Relaxed structures: amorphous Zn62In21Sn17 oxide

A learned potential made each cell by melting and quenching, and DFT then relaxed it at 0 K.

A cell of the glass, with its volume free (In10O56Sn7Zn27), relaxed in r2SCAN+rVV10:
100
Lattice="10.8532 0 0 0 10.8532 0 0 0 10.8532" pbc="T T T"
O 5.174 5.496 0.005
O 6.243 2.171 0.128
O 7.063 7.706 0.095
O 2.179 5.395 0.168
O 0.325 10.548 0.416
O 9.851 7.616 0.687
Zn 4.956 9.571 0.692
O 7.625 4.885 0.808
O 3.521 8.249 0.839
Zn 4.611 1.774 1.111
O 9.232 2.058 1.097
Zn 2.208 10.164 1.148
Zn 7.544 2.997 1.313
Zn 7.839 8.939 1.318
O 10.498 5.096 1.432
Zn 9.612 0.255 1.476
Sn 10.779 3.118 1.609
Zn 8.795 6.181 1.698
O 3.903 0.181 1.772
In 3.017 4.162 1.763
Zn 5.929 5.388 1.961
Zn 10.778 8.295 2.231
O 6.232 9.506 2.193
O 1.733 2.528 2.301
O 4.921 3.53 2.331
O 9.232 9.543 2.593
O 1.557 9.07 2.678
In 3.149 7.79 2.885
O 7.404 6.487 3
O 7.653 3.114 3.249
O 2.279 5.496 3.227
O 4.705 6.331 3.302
Zn 5.022 10.639 3.329
Zn 0.373 5.348 3.458
Zn 6.181 7.978 3.468
O 10.581 3.557 3.692
O 10.16 0.945 3.834
O 10.335 7 3.769
Zn 1.088 1.95 4.074
O 4.497 8.953 4.118
In 5.835 3.01 4.158
Zn 8.572 6.66 4.548
Sn 9.249 10.065 4.514
O 5.521 1.012 4.653
In 8.977 2.503 4.744
Sn 3.518 5.636 4.941
O 7.838 8.564 4.877
O 2.475 7.419 5.108
Zn 0.594 7.825 5.208
O 4.379 3.845 5.339
O 10.8 9.576 5.647
O 1.993 1.509 5.662
O 8.299 0.449 5.757
O 7.039 2.831 5.966
O 2.11 4.561 6.096
In 3.894 8.76 6.086
O 4.851 6.761 6.16
O 8.072 6.156 6.353
Sn 6.333 0.877 6.512
O 9.685 3.46 6.511
In 6.849 7.921 6.65
Zn 1.164 10.828 6.628
Sn 3.169 2.837 6.72
Zn 0.287 4.609 6.738
O 0.096 6.628 6.661
O 5.716 9.72 6.812
In 7.936 4.213 7.276
O 4.603 1.529 7.421
O 2.715 9.837 7.366
Zn 8.98 10.809 7.613
Zn 9.41 7.079 7.702
Zn 1.586 6.71 7.866
Zn 4.677 5.972 7.97
O 7.465 0.994 8.183
O 8.51 8.827 8.154
O 1.959 2.309 8.294
O 3.83 4.237 8.312
O 10.762 10.781 8.307
O 6.215 7.113 8.502
Zn 4.096 0.072 8.622
O 0.831 5.041 8.687
O 3.241 7.216 8.672
O 6.625 4.372 8.785
O 9.007 5.895 9.217
Zn 2.32 8.922 9.152
O 0.621 7.895 9.325
Zn 6.81 8.87 9.367
Sn 2.203 3.88 9.571
In 0.993 1.021 9.716
O 5.519 10.223 9.811
Zn 5.229 3.571 9.87
In 9.998 9.243 9.908
Zn 7.042 0.719 10.031
Sn 7.09 5.943 10.006
O 2.679 10.625 9.994
In 0.004 6.064 10.394
O 0.659 2.902 10.569
Zn 3.675 6.697 10.577
O 3.545 2.988 10.816
O 8.394 10.308 10.764

A cell of the glass, with its volume free (In8O55Sn8Zn27), relaxed in r2SCAN+rVV10:
98
Lattice="10.7721 0 0 0 10.7721 0 0 0 10.7721" pbc="T T T"
O 1.889 3.912 0.02
Sn 9.918 9.306 0.095
Zn 7.294 0.911 0.189
In 2.122 5.93 0.365
O 0.479 7.219 0.427
Sn 9.445 6.045 0.501
O 7.449 5.484 0.641
Zn 2.557 10.57 0.666
Zn 1.041 2.411 0.845
Sn 5.102 8.99 0.857
O 8.185 2.475 0.954
Zn 6.655 3.678 1.142
O 0.769 9.963 1.106
O 5.979 0.081 1.398
O 2.869 1.502 1.536
O 10.399 4.563 1.573
O 5.16 6.001 1.821
Zn 1.563 8.175 1.938
O 3.374 9.075 1.893
Zn 4.805 1.526 2.118
O 9.064 9.897 2.061
O 8.93 7.056 2.183
O 2.324 6.3 2.426
O 6.327 8.379 2.376
Zn 9.308 3.142 2.49
O 0.323 2.057 2.61
O 5.555 3.187 2.721
Sn 6.994 6.423 2.66
Zn 10.632 0.173 2.762
Zn 7.208 10.096 2.783
Zn 0.892 4.938 2.955
O 2.486 3.794 3.183
O 8.086 4.725 3.234
In 3.991 5.189 3.359
Sn 2.26 1.865 3.606
O 0.708 8.202 3.643
In 9.465 8.455 3.627
Zn 3.28 9.774 3.733
O 4.142 0.8 3.88
O 8.402 2.114 3.932
O 1.551 10.768 3.927
In 6.816 3.5 4.425
O 5.777 5.506 4.383
O 7.991 7.342 4.602
O 0.268 5.596 4.713
Zn 9.128 5.585 4.699
O 9.755 10.316 4.72
O 6.963 10.327 4.755
O 3.267 8.324 4.933
Sn 1.613 7.159 5.099
Zn 5.333 0.645 5.392
Sn 8.415 0.892 5.451
O 2.181 2.368 5.544
O 2.849 5.632 5.582
Zn 0.723 10.234 5.642
Zn 7.174 8.642 5.813
O 6.584 2.024 6.048
O 7.953 4.657 5.986
Zn 1.554 4.113 6.096
Zn 6.348 5.858 6.212
O 0.549 8.274 6.409
Zn 4.245 8.66 6.578
Zn 2.942 1.314 6.938
O 5.905 7.623 6.943
O 4.442 10.554 6.856
O 10.687 3.946 7.132
O 9.333 1.039 7.175
O 1.513 0.055 7.32
O 8.089 9.237 7.474
O 5.432 4.775 7.558
Zn 9.827 8.228 7.645
Sn 9.003 4.703 7.728
In 3.65 5.85 7.689
O 8.644 6.653 7.723
O 3.071 7.79 7.848
O 2.421 4.201 8.015
Zn 1.718 9.001 8.115
In 6.083 2.833 8.172
Zn 8.072 0.183 8.373
O 4.054 1.966 8.397
Zn 0.046 0.651 8.484
O 8.04 3.253 8.64
Zn 4.725 0.117 8.788
In 7.188 7.797 8.752
Zn 0.764 3.8 8.945
O 0.041 9.363 9.013
O 6.474 0.896 9.125
In 3.584 3.507 9.714
O 9.912 4.865 9.654
O 0.207 2.051 9.814
O 3.736 5.765 9.899
O 8.851 0.052 10.166
Zn 9.207 2.874 10.157
O 5.779 7.763 10.213
O 3.936 9.975 10.239
O 5.551 3.619 10.288
O 8.765 7.781 10.271
Zn 5.55 5.772 10.664

A cell of the glass, with its volume free (In10O56Sn7Zn27), relaxed in r2SCAN+rVV10:
100
Lattice="10.7247 0 0 0 10.7247 0 0 0 10.7247" pbc="T T T"
Zn 8.819 3.448 0.036
O 10.491 7.014 0.033
O 6.775 0.672 0.133
Sn 3.41 4.22 0.315
Sn 8.728 10.682 0.39
O 10.495 9.741 0.661
O 3.949 6.071 0.837
O 5.33 8.453 0.797
Zn 6.136 2.293 1.003
O 1.544 4.717 1.173
Zn 7.093 8.298 1.593
O 1.999 7.823 1.668
O 3.074 0.32 1.834
O 0.865 2.059 1.795
O 8.906 4.187 1.783
Zn 7.88 5.822 1.772
In 10.582 7.966 1.941
O 3.909 3.203 2.016
O 8.55 0.125 2.431
In 4.476 7.399 2.42
In 0.123 4.001 2.548
Zn 2.025 6.081 2.593
O 8.612 7.562 2.567
Zn 2.259 9.485 2.631
O 6.172 6.052 2.693
O 6.503 2.823 2.811
Sn 2.655 1.968 2.977
Zn 5.108 4.456 3.021
In 10.396 0.805 3.187
O 0.041 6.028 3.328
O 0.421 9.537 3.336
O 6.284 8.788 3.4
Zn 8.073 3.579 3.614
O 3.55 5.987 3.746
O 1.84 3.757 3.913
O 3.598 8.755 3.877
Zn 4.921 10.121 4.045
O 9.798 2.752 4.074
In 8.001 9.699 4.174
O 4.077 1.183 4.282
Zn 6.802 7.017 4.337
O 1.387 1.211 4.414
Zn 5.844 2.05 4.549
O 8.002 5.312 4.688
O 4.976 3.888 4.924
Sn 9.701 6.444 5.031
O 9.49 0.019 5.211
O 6.483 0.189 5.158
Zn 3.146 4.575 5.239
Zn 3.581 7.408 5.334
Zn 0.49 9.564 5.279
O 8.325 7.988 5.487
In 0.638 3.125 5.594
O 0.397 7.701 5.638
O 7.3 2.872 5.776
O 5.584 6.542 5.817
Zn 2.86 1.154 5.86
Zn 8.663 1.602 5.855
Sn 6.383 4.657 6.136
O 10.444 5.009 6.348
O 2.649 6.082 6.454
O 2.497 2.992 6.583
O 1.528 10.473 6.641
O 4.183 8.866 6.708
Zn 5.599 10.462 6.794
O 10.099 2.262 7.091
Zn 0.971 6.822 7.268
Zn 5.714 7.665 7.373
Zn 8.658 8.758 7.355
O 4.071 0.767 7.509
O 7.544 5.451 7.601
Zn 0.063 0.574 7.75
O 5.09 4.109 7.778
In 9.274 4.105 7.911
O 6.715 9.259 7.92
Zn 3.657 5.608 7.968
Sn 2.881 9.776 7.974
Zn 3.672 2.667 8.151
O 9.83 7.351 8.185
O 9.545 10.086 8.512
O 1.942 8.065 8.612
O 5.118 6.61 8.913
O 7.75 3.392 9.203
O 1.49 0.18 9.323
Sn 6.364 4.887 9.294
O 2.535 5.004 9.378
O 10.532 3.955 9.64
In 0.226 8.836 9.555
O 3.955 9.635 9.694
Zn 8.765 7.048 9.766
In 6.051 9.663 9.912
O 2.92 2.367 10.066
Zn 0.847 5.553 10.202
In 0.812 2.136 10.304
Zn 3.942 7.522 10.281
O 9.567 1.647 10.63
O 5.359 3.726 10.605
O 7.497 5.948 10.574
O 7.933 8.874 10.593
Zn 3.052 0.376 10.683

A cell of the glass, with its volume free (In8O55Sn8Zn27), relaxed in r2SCAN+rVV10:
98
Lattice="10.6789 0 0 0 10.6789 0 0 0 10.6789" pbc="T T T"
Zn 1.687 1.868 0.116
O 6.225 5.152 0.353
Zn 7.118 10.413 0.366
O 6.332 1.567 0.545
O 4.225 10.141 0.815
In 10.254 4.411 0.881
O 6.711 8.262 0.96
Zn 9.563 0.777 1.076
Zn 0.951 9.04 1.167
Sn 4.45 1.42 1.301
Zn 6.633 3.449 1.419
O 9.968 7.767 1.541
O 4.56 3.409 1.699
O 8.422 4.694 1.673
O 4.374 6.772 1.69
Zn 4.92 8.65 1.716
O 10.299 2.454 1.934
Sn 2.419 6.325 1.867
In 7.221 6.403 1.875
O 2.399 1.723 1.956
O 0.924 5.126 2.196
O 8.027 10.667 2.218
O 0.212 10.462 2.254
O 2.135 8.216 2.449
In 9.245 9.151 2.95
O 7.208 2.722 3.198
O 4.851 1.097 3.346
Sn 0.942 1.382 3.355
Zn 9.074 2.979 3.443
Zn 6.881 0.878 3.545
In 3.654 3.349 3.514
O 6.289 5.475 3.518
O 3.025 5.409 3.639
O 7.969 7.602 3.661
O 5.095 8.637 3.727
In 4.677 6.594 4
Zn 3.994 10.198 4.072
Zn 1.014 4.906 4.159
Zn 1.356 8.658 4.174
Zn 9.325 6.442 4.353
O 2.119 0.073 4.477
O 1.788 3.044 4.471
O 10.034 1.575 4.555
Zn 6.539 3.919 4.557
O 9.728 4.48 4.552
O 0.579 6.739 4.672
Zn 6.793 8.747 4.74
O 10.171 9.157 4.908
O 7.352 10.591 5.235
O 4.728 3.466 5.335
Zn 9.557 0.179 5.773
Zn 4.698 1.647 5.971
O 4.677 6.473 6.048
O 2.293 8.563 5.984
O 4.488 10.293 6.032
O 7.574 3.402 6.072
O 9.094 6.299 6.443
Zn 1.867 3.133 6.457
Sn 9.229 4.319 6.525
In 0.333 7.663 6.545
Sn 2.411 10.512 6.605
O 6.531 8.493 6.742
Zn 4.535 4.834 6.929
O 2.986 1.703 7.037
In 4.291 8.164 7.087
O 0.527 0.096 7.181
Sn 6.782 10.467 7.266
O 0.279 3.808 7.393
Zn 7.996 7.473 7.462
O 8.651 0.461 7.63
O 5.747 1.45 7.622
Zn 6.955 2.861 7.84
O 2.878 4.228 7.898
O 1.63 6.807 7.936
O 9.678 8.436 8.009
O 3.178 9.591 8.305
O 5.56 4.153 8.446
O 8.541 3.763 8.562
Zn 4.078 2.788 8.679
Sn 10.158 10.257 8.82
Zn 10.151 2.76 8.98
Sn 1.409 5.153 8.98
O 4.471 7.351 9.106
O 6.184 9.909 9.165
O 7.699 6.891 9.271
Zn 2.442 7.994 9.325
Zn 7.215 5.004 9.415
Zn 4.325 10.516 9.537
Zn 6.179 8.023 9.765
O 10.354 5.773 9.888
O 10.635 1.188 9.973
O 0.832 8.957 9.953
O 3.528 1.616 10.071
O 0.966 3.547 10.13
In 9.516 7.67 10.188
O 8.915 9.843 10.372
Zn 4.557 5.853 10.458
O 2.547 6.053 10.506

A cell of the glass, with its volume free (In10O56Sn7Zn27), relaxed in r2SCAN+rVV10:
100
Lattice="10.7045 0 0 0 10.7045 0 0 0 10.7045" pbc="T T T"
O 1.128 3.447 0.007
O 6.593 5.077 0.007
Zn 5.432 9.547 0.048
Zn 10.662 0.008 0.085
O 9.608 1.69 0.193
Zn 5.337 6.548 0.209
O 3.972 2.236 0.391
In 10.567 7.017 0.352
O 4.049 5.059 0.843
O 7.375 9.859 0.868
O 1.832 0.452 1.034
O 10.338 9.045 1.104
Sn 5.611 3.288 1.168
In 8.243 4.974 1.448
O 7.097 1.726 1.58
O 2.398 8.223 1.617
Zn 0.676 3.892 1.819
Zn 2.759 6.246 1.913
O 5.458 7.576 1.869
Zn 8.508 8.655 1.866
O 4.65 10.406 1.874
O 0.838 5.863 2.022
O 9.024 6.794 1.956
Sn 3.272 1.275 2.168
O 6.559 4.425 2.541
Zn 8.948 1.883 2.569
O 9.553 3.746 2.557
Zn 4.032 8.645 2.628
In 1.094 9.676 2.571
In 6.522 0.048 2.894
O 4.749 2.451 2.936
O 2.006 2.892 2.878
O 10.384 0.59 3.073
Zn 5.719 6.116 3.099
Zn 10.418 6.705 3.452
O 3.769 5.778 3.613
O 7.854 9.189 3.658
O 2.382 0.378 3.806
O 0.05 8.566 4.048
O 7.891 1.263 4.144
In 3.508 3.786 4.075
Zn 0.875 1.737 4.189
Zn 9.353 4.26 4.419
O 3.099 8.405 4.401
Zn 9.339 10.283 4.408
O 6.914 6.353 4.629
O 5.357 0.183 4.659
Zn 6.194 2.122 4.875
Zn 7.55 8.036 5.137
Zn 3.596 10.17 5.13
O 10.177 5.869 5.234
O 10.526 2.876 5.321
Zn 3.697 6.807 5.313
O 5.146 3.731 5.37
O 7.851 3.687 5.435
In 1.253 8.231 5.713
O 2.487 3.548 5.901
Zn 0.816 4.564 6.027
Sn 6.563 5.026 6.091
O 9.622 0.146 6.233
In 8.775 2.018 6.33
Zn 6.251 10.219 6.331
O 2.055 6.442 6.469
O 1.806 10.094 6.618
O 6.733 1.331 6.726
O 4.931 6.188 6.679
O 4.562 9.252 6.756
O 7.24 8.599 6.942
Zn 4.034 4.409 7.062
O 10.432 8.358 7.161
Zn 2.173 2.468 7.504
O 7.768 5.724 7.606
In 9.704 6.491 7.591
Zn 5.408 7.776 7.697
Sn 0.055 10.339 7.784
O 5.886 3.902 7.859
Zn 3.277 9.983 7.941
O 0.142 4.751 7.972
O 0.545 1.712 8.207
O 3.549 1.299 8.259
In 5.551 1.787 8.348
O 8.675 2.821 8.315
Zn 1.865 5.825 8.353
O 2.874 4.151 8.533
In 7.815 8.776 9.019
Sn 7.472 4.317 9.073
O 9.127 10.406 9.169
O 6.395 0.015 9.296
Sn 10.389 3.139 9.392
O 1.196 10.012 9.404
O 9.161 7.268 9.514
O 5.951 7.843 9.561
O 3.756 9.646 9.809
O 1.6 6.829 9.924
Zn 2.778 0.702 10.028
O 6.6 2.615 10.033
O 9.164 4.545 10.288
Zn 2.964 3.923 10.42
Zn 2.316 8.548 10.362
Sn 7.795 0.904 10.466

A cell of the glass, with its volume free (In10O57Sn7Zn28), relaxed in r2SCAN+rVV10:
102
Lattice="10.7863 0 0 0 10.7863 0 0 0 10.7863" pbc="T T T"
Zn 1.466 6.459 0.071
O 0.271 0.176 0.207
O 7.393 6.1 0.312
Zn 6.481 2.866 0.752
O 6.26 9.922 0.853
O 8.254 1.959 1.079
O 10.545 6.658 1.107
Zn 4.272 0.355 1.325
O 0.134 2.614 1.437
Zn 4.216 6.092 1.392
In 1.976 3.497 1.505
O 3.665 8.286 1.511
O 2.319 5.55 1.576
O 5.52 4.38 1.688
Sn 9.537 8.339 1.84
O 8.825 4.527 1.925
O 5.505 1.642 2.022
Zn 0.428 0.41 2.107
In 7.315 0.327 2.243
Zn 5.501 8.718 2.191
Sn 7.148 5.627 2.304
O 2.516 0.057 2.476
O 9.338 10.222 2.511
Zn 0.871 6.389 2.749
O 5.56 6.835 2.658
Sn 9.401 2.79 2.782
Zn 2.454 8.904 2.894
O 8.263 7.287 2.961
O 0.485 8.298 3.075
O 2.907 3.069 3.28
In 5.111 3.18 3.56
O 6.345 9.766 3.664
O 0.205 1.407 3.792
O 8.087 1.579 3.775
O 6.876 4.413 3.937
O 0.86 5.194 4.145
In 2.388 1.151 4.264
O 3.167 7.835 4.371
Zn 9.395 0.285 4.517
Zn 2.547 4.681 4.517
Zn 4.792 6.774 4.456
Zn 7.539 8.355 4.498
O 9.568 3.632 4.613
O 4.482 1.531 4.846
O 4.315 4.888 4.927
Zn 0.045 8.618 5.018
Zn 5.731 0.026 5.222
O 9.059 9.259 5.319
O 1.548 9.988 5.357
Sn 7.882 4.042 5.622
O 6.292 7.335 5.555
Zn 10.754 5.698 5.738
Zn 10.77 2.616 5.78
O 8.829 5.78 6.15
Sn 2.787 8.54 6.208
O 2.04 1.801 6.257
O 10.096 0.869 6.355
O 6.104 3.376 6.384
O 0.943 7.419 6.379
O 4.651 9.539 6.378
O 7.027 0.471 6.557
Zn 4.021 2.375 6.584
Zn 5.095 4.993 6.77
O 0.496 4.147 6.886
Sn 1.016 0.193 7.194
O 3.828 7.081 7.201
O 8.554 3.139 7.303
In 8.674 10.253 7.285
Sn 5.707 8.029 7.36
Zn 8.209 6.787 7.678
O 3.581 4.008 7.887
O 2.511 9.789 7.881
In 6.896 2.026 7.992
Zn 9.673 4.482 8.023
O 6.272 6.086 7.977
O 7.586 8.581 8.035
O 10.541 9.535 8.04
O 4.796 1.558 8.194
Zn 0.522 7.281 8.307
Zn 4.304 10.556 8.29
In 1.495 3.538 8.618
Zn 3.327 5.877 8.629
O 0.839 1.518 8.754
O 9.648 6.287 8.861
O 1.509 5.577 9.149
O 5.253 8.996 9.095
O 8.164 0.603 9.171
Zn 4.349 2.962 9.491
O 6.214 3.445 9.708
O 10.131 3.668 9.788
Zn 6.065 5.504 9.839
O 1.492 8.158 9.944
Zn 10.662 9.346 9.964
Zn 7.25 9.488 9.985
O 4.298 6.406 10.228
Zn 1.946 0.873 10.25
In 9.671 1.67 10.268
In 3.551 8.581 10.253
O 2.659 2.827 10.443
O 3.548 10.717 10.402
In 9.323 5.351 10.779
O 8.989 8.79 10.771
